Relaxed point defects in Hg3BeTe4 (P-43m)

Each is one defect in a periodic cell, named by the atoms that it adds and removes. Nearby atoms may have rearranged, and its site needn't be the most stable one. Unless it was free, the lattice is the bulk crystal's, which may come from another functional.

One interstitial P atom (Be8Hg24PTe32, net moment 1 μB), relaxed in r2SCAN+rVV10 with the lattice free:
65
Lattice="-0.0753 12.614 -0.1005 0.0751 -0.1002 12.614 12.6484 12.4386 12.5888" pbc="T T T"
Hg 0.001 9.403 3.19
P 4.031 14.793 3.992
Te 1.302 5.08 4.668
Te 1.497 11.206 4.709
Te 4.832 7.622 4.88
Te 4.496 13.106 5.679
Hg 3 3.456 6.118
Hg 3.213 9.541 6.247
Be 0.052 12.589 6.196
Te 1.441 7.754 7.604
Te 4.88 17.325 7.598
Te 1.572 1.462 7.679
Te 5.071 10.847 7.938
Hg 3.169 6.243 9.236
Hg 3.213 12.538 9.244
Hg 6.262 15.538 9.41
Hg 0.076 2.981 9.482
Hg 0.033 9.326 9.459
Hg 6.515 9.093 9.692
Te 1.441 11.181 11.031
Te 7.672 17.419 11.003
Te 1.465 4.867 11.062
Te 7.825 11.1 11.146
Te 11.099 20.203 11.096
Te 4.775 7.594 11.191
Te 4.832 13.905 11.163
Te 11.1 13.936 11.16
Hg 3.262 3.27 12.519
Be 6.309 6.238 12.547
Hg 3.169 9.549 12.542
Hg 9.366 15.774 12.516
Hg 9.534 9.416 12.633
Be 6.344 12.499 12.577
Te 1.377 1.503 13.805
Te 1.465 7.723 13.918
Te 4.99 17.386 13.913
Te 11.194 17.357 13.942
Te 11.264 23.621 13.944
Te 7.747 7.682 13.98
Te 7.785 13.946 14.006
Te 4.955 11.087 14.075
Hg 3 12.668 15.329
Hg 3.262 6.266 15.515
Hg 9.366 18.783 15.525
Hg 9.583 12.502 15.623
Hg 12.6 15.583 15.716
Hg 6.287 15.477 15.822
Hg 6.337 9.275 15.861
Te 7.925 11.001 17.419
Te 7.785 17.293 17.353
Te 11.1 20.139 17.363
Te 11.279 13.833 17.466
Hg 9.583 15.676 18.797
Be 6.344 18.722 18.8
Be 12.574 18.802 18.811
Hg 9.615 9.349 18.897
Be 6.65 12.204 19.095
Te 7.824 20.153 20.199
Te 11.327 23.563 20.249
Te 7.925 13.88 20.298
Te 11.339 17.254 20.292
Hg 9.534 18.666 21.883
Hg 9.615 12.402 21.95
Be 12.649 12.388 25.111
Be 12.671 18.707 25.106
